Relaxed structures: Ta2Te2Se

One point defect at a time was put into a sheet of Ta2Te2Se: Se vacancy; Te vacancy (site 1 of 2). The perfect cell has 30 atoms. Its lattice was held, and the atoms relaxed.

A sheet of Ta2Te2Se, relaxed in r2SCAN:
30
Lattice="1.748 -10.3071 0 9.2649 6.873 0 0 0 17.4455" pbc="T T F"
Se 4.21 -6.355 6.543
Se 3.627 -2.919 6.543
Se 3.045 0.516 6.543
Te 10.555 -1.744 6.993
Te 9.973 1.691 6.993
Te 9.39 5.127 6.993
Te 7.43 -4.042 7.072
Te 6.847 -0.606 7.072
Te 6.264 2.83 7.072
Ta 4.812 -4.486 8.222
Ta 4.229 -1.05 8.222
Ta 3.646 2.386 8.222
Ta 2.65 -6.62 8.582
Ta 2.067 -3.184 8.582
Ta 1.485 0.252 8.582
Ta 9.528 -3.686 8.863
Ta 8.946 -0.25 8.863
Ta 8.363 3.186 8.863
Ta 7.367 -5.82 9.224
Ta 6.784 -2.384 9.224
Ta 6.201 1.052 9.224
Te 4.748 -6.264 10.374
Te 4.166 -2.828 10.374
Te 3.583 0.608 10.374
Te 1.623 -8.561 10.453
Te 1.04 -5.125 10.453
Te 0.458 -1.69 10.453
Se 7.968 -3.95 10.903
Se 7.386 -0.515 10.903
Se 6.803 2.921 10.903

A sheet of Ta2Te2Se, relaxed in PBEsol:
30
Lattice="1.6974 -10.0087 0 9.1689 6.7033 0 0 0 17.4455" pbc="T T F"
Se 4.135 -6.163 6.526
Se 3.57 -2.827 6.526
Se 3.004 0.509 6.526
Te 7.319 -3.907 7.008
Te 10.44 -1.662 6.976
Te 6.753 -0.571 7.008
Te 9.874 1.675 6.976
Te 6.187 2.765 7.008
Te 9.308 5.011 6.976
Ta 4.743 -4.344 8.249
Ta 4.177 -1.008 8.249
Ta 3.611 2.329 8.249
Ta 2.602 -6.423 8.594
Ta 2.037 -3.087 8.594
Ta 1.471 0.249 8.594
Ta 9.395 -3.555 8.851
Ta 8.83 -0.219 8.851
Ta 8.264 3.118 8.851
Ta 7.255 -5.634 9.196
Ta 6.689 -2.298 9.196
Ta 6.124 1.039 9.196
Te 4.679 -6.071 10.437
Te 4.113 -2.735 10.437
Te 3.547 0.602 10.437
Te 1.558 -8.316 10.469
Te 0.993 -4.98 10.469
Te 0.427 -1.644 10.469
Se 7.862 -3.815 10.919
Se 7.297 -0.479 10.919
Se 6.731 2.858 10.919

A neutral Se vacancy in a sheet of Ta2Te2Se, 30-atom cell, relaxed in r2SCAN:
29
Lattice="1.748 -10.3071 0 9.2649 6.873 0 0 0 17.4455" pbc="T T F"
Se 4.208 -6.37 6.587
Se 3.648 -2.916 6.572
Se 3.038 0.53 6.587
Te 6.279 2.832 6.91
Te 10.589 -1.739 6.995
Te 9.97 1.691 6.972
Te 9.387 5.126 6.972
Te 7.411 -4.039 7.079
Te 6.83 -0.614 7.079
Ta 4.842 -4.495 8.238
Ta 4.255 -1.032 8.238
Ta 3.689 2.393 8.293
Ta 2.641 -6.607 8.619
Ta 2.082 -3.181 8.589
Ta 1.48 0.237 8.619
Ta 9.535 -3.678 8.848
Ta 8.954 -0.255 8.848
Ta 8.33 3.18 8.806
Ta 7.411 -5.913 9.134
Ta 6.213 1.154 9.134
Ta 6.804 -2.381 9.28
Te 4.766 -6.246 10.418
Te 4.186 -2.825 10.38
Te 3.605 0.597 10.418
Te 1.605 -8.564 10.477
Te 0.966 -5.093 10.46
Te 0.398 -1.745 10.46
Se 7.958 -4.085 10.867
Se 7.331 -0.391 10.867

A neutral Se vacancy in a sheet of Ta2Te2Se, 30-atom cell, relaxed in PBEsol:
29
Lattice="1.6974 -10.0087 0 9.1689 6.7033 0 0 0 17.4455" pbc="T T F"
Se 4.134 -6.173 6.569
Se 3.577 -2.826 6.554
Se 2.999 0.518 6.569
Te 6.196 2.767 6.896
Te 7.319 -3.892 7.006
Te 10.47 -1.657 6.985
Te 6.758 -0.585 7.006
Te 9.845 1.672 6.973
Te 9.28 5.004 6.973
Ta 4.787 -4.343 8.256
Ta 4.219 -0.994 8.256
Ta 3.648 2.335 8.294
Ta 2.588 -6.408 8.623
Ta 2.042 -3.086 8.594
Ta 1.463 0.23 8.623
Ta 9.397 -3.537 8.846
Ta 8.837 -0.235 8.846
Ta 8.235 3.113 8.816
Ta 7.291 -5.679 9.118
Ta 6.143 1.093 9.118
Ta 6.711 -2.294 9.237
Te 4.122 -2.733 10.429
Te 1.557 -8.317 10.494
Te 4.689 -6.055 10.452
Te 0.936 -4.951 10.478
Te 0.382 -1.69 10.478
Te 3.562 0.59 10.452
Se 7.853 -3.94 10.902
Se 7.246 -0.363 10.902

A neutral Te vacancy (site 1 of 2) in a sheet of Ta2Te2Se, 30-atom cell, relaxed in r2SCAN:
29
Lattice="1.748 -10.3071 0 9.2649 6.873 0 0 0 17.4455" pbc="T T F"
Se 4.212 -6.381 6.515
Se 3.595 -2.925 6.522
Se 3.038 0.542 6.515
Te 10.523 -1.75 6.969
Te 9.949 1.712 6.985
Te 9.374 5.1 6.985
Te 7.449 -4.247 7.136
Te 6.798 -0.406 7.136
Ta 4.831 -4.492 8.144
Ta 4.245 -1.038 8.144
Ta 3.667 2.389 8.217
Ta 2.629 -6.646 8.564
Ta 2.071 -3.183 8.589
Ta 1.456 0.27 8.564
Ta 9.561 -3.697 8.87
Ta 8.973 -0.229 8.87
Ta 8.368 3.186 8.87
Ta 6.801 -2.381 9.231
Ta 7.389 -5.968 9.347
Ta 6.174 1.199 9.347
Te 4.731 -6.24 10.337
Te 4.208 -2.821 10.3
Te 3.575 0.579 10.337
Te 1.614 -8.563 10.459
Te 1.043 -5.127 10.471
Te 0.459 -1.687 10.471
Se 7.933 -3.977 10.895
Se 7.344 -0.501 10.895
Se 6.925 2.942 11.048

A neutral Te vacancy (site 1 of 2) in a sheet of Ta2Te2Se, 30-atom cell, relaxed in PBEsol:
29
Lattice="1.6974 -10.0087 0 9.1689 6.7033 0 0 0 17.4455" pbc="T T F"
Se 4.143 -6.186 6.516
Se 3.003 0.534 6.516
Se 3.54 -2.832 6.55
Te 7.343 -4.115 7.037
Te 10.401 -1.668 6.979
Te 6.707 -0.366 7.037
Te 9.861 1.682 6.98
Te 9.298 4.999 6.98
Ta 4.773 -4.355 8.21
Ta 4.201 -0.987 8.21
Ta 3.628 2.331 8.248
Ta 2.594 -6.446 8.579
Ta 2.031 -3.088 8.606
Ta 1.455 0.269 8.579
Ta 8.255 3.116 8.844
Ta 9.396 -3.568 8.861
Ta 8.826 -0.206 8.861
Ta 6.718 -2.293 9.138
Ta 7.287 -5.72 9.295
Ta 6.125 1.13 9.295
Te 4.662 -6.059 10.398
Te 4.151 -2.728 10.374
Te 3.535 0.585 10.398
Te 1.56 -8.316 10.462
Te 0.985 -4.984 10.467
Te 0.418 -1.642 10.467
Se 7.819 -3.817 10.914
Se 7.255 -0.491 10.914
Se 6.837 2.876 11.018
